Relaxed surfaces of PNS (P212121)

Miller indices refer to the conventional cell with roughly a = 4.7 Å, b = 5.5 Å, c = 7.5 Å. A slab's termination, or an adsorbate's site, needn't be the most stable one. Unless it was free, the lattice is the bulk crystal's, which may come from another functional.

A (001) slab (8 N, 8 P and 8 S atoms), relaxed in r2SCAN+D4:
24
Lattice="4.7629 0 0 0 5.4841 0 0 0 28.1623" pbc="T T F"
S 0.567 2.378 6.425
P 0.043 3.603 7.759
N 0.975 4.757 8.347
N 3.368 3.536 8.365
P 2.291 4.374 9.148
S 3.35 0.561 9.828
S 1.404 3.283 10.731
P 2.424 1.582 11.408
N 1.257 0.712 12.041
N 3.641 2.028 12.324
P 0.047 1.168 12.961
S 3.764 4.971 13.662
S 0.999 2.229 14.5
P 4.716 3.91 15.201
N 1.122 4.77 15.839
N 3.506 3.454 16.121
P 2.339 4.324 16.754
S 3.359 0.541 17.432
S 1.413 3.303 18.334
P 2.472 1.631 19.015
N 1.395 0.794 19.797
N 3.788 2.015 19.815
P 4.719 0.861 20.404
S 4.196 5.12 21.737

A (001) slab (8 N, 8 P and 8 S atoms), relaxed in r2SCAN+D4 with the first 12 atoms held:
24
Lattice="4.7629 0 0 0 5.4841 0 0 0 29.6637" pbc="T T F"
S 1.013 2.281 11.389
P 4.719 3.933 12.143
N 1.123 4.783 12.803
N 3.504 3.443 13.042
P 2.338 4.293 13.703
S 3.395 0.461 14.457
S 1.368 3.203 15.207
P 2.425 1.551 15.961
N 1.259 0.701 16.621
N 3.64 2.041 16.861
P 0.044 1.191 17.521
S 3.75 5.023 18.275
S 1.822 3.052 7.069
P 2.342 1.873 8.445
N 1.408 0.735 9.063
N 3.777 1.963 9.059
P 0.096 1.147 9.858
S 3.78 4.993 10.598
S 0.983 2.251 19.065
P 4.667 3.889 19.806
N 3.355 3.477 20.6
N 0.986 4.705 20.605
P 2.421 4.615 21.219
S 2.941 0.31 22.594

A (012) slab (16 N, 16 P and 16 S atoms), relaxed in r2SCAN+D4 with the first 18 atoms held:
48
Lattice="4.7629 0 0 0 13.3647 0 0 0 26.0892" pbc="T T F"
N 1.123 6.312 10.981
P 2.338 5.397 11.44
S 1.013 9.568 11.525
P 2.425 1.856 11.726
N 1.259 0.781 11.783
S 1.368 3.642 12.051
S 3.75 12.247 12.476
N 3.64 1.744 12.744
P 0.044 0.669 12.801
S 3.395 6.321 13.002
P 4.719 10.493 13.087
N 3.504 9.577 13.546
N 1.123 10.813 14.115
P 2.338 9.897 14.574
S 1.013 0.704 14.659
N 1.259 5.282 14.916
P 2.425 6.357 14.86
S 1.368 8.143 15.185
P 0.354 3.722 7.231
N 3.509 3.459 7.463
S 1.832 12.509 7.881
S 0.637 5.748 7.996
N 1.072 2.782 8.461
P 2.611 2.79 8.507
P 2.3 10.887 8.732
N 1.313 9.637 8.753
N 3.7 10.717 9.426
S 3.638 7.855 9.563
P 0.012 9.571 9.666
S 3.521 1.679 9.937
P 4.707 6.061 9.933
N 3.506 5.088 10.388
S 3.839 3.393 15.875
N 3.636 6.265 15.862
P 0.064 5.219 15.965
S 3.404 10.717 16.185
P 0.029 1.515 16.346
N 3.51 0.677 16.721
N 1.179 1.748 17.375
P 2.536 1.139 17.922
S 0.803 5.741 17.975
N 1.495 9.22 18.11
P 2.449 10.558 18.089
P 0.013 9.02 18.452
S 4.151 7.062 18.642
S 1.562 12.219 18.636
N 3.759 10.078 18.952
S 3.177 1.77 19.597

A (010) slab (8 N, 8 P and 8 S atoms), relaxed in r2SCAN+D4 with the first 10 atoms held:
24
Lattice="4.7629 0 0 0 7.6365 0 0 0 23.6868" pbc="T T F"
N 1.259 0.12 9.803
P 0.044 6.856 10.292
P 2.425 0.78 10.653
N 3.64 7.517 11.142
S 1.013 5.352 11.383
S 1.368 1.534 12.304
N 3.504 3.699 12.545
P 4.719 4.598 13.034
P 2.338 3.038 13.395
N 1.123 3.938 13.884
S 1.515 1.394 6.677
N 3.601 3.542 7.065
P 2.259 2.825 7.673
P 4.604 4.383 7.88
N 1.328 4.131 8.138
S 3.802 6.129 8.539
S 3.258 2.337 9.572
S 3.886 6.155 14.115
S 3.342 2.311 15.148
N 1.053 0.313 15.549
P 2.541 0.565 15.806
P 0.123 6.643 16.013
N 3.543 7.361 16.622
S 0.867 5.212 17.01
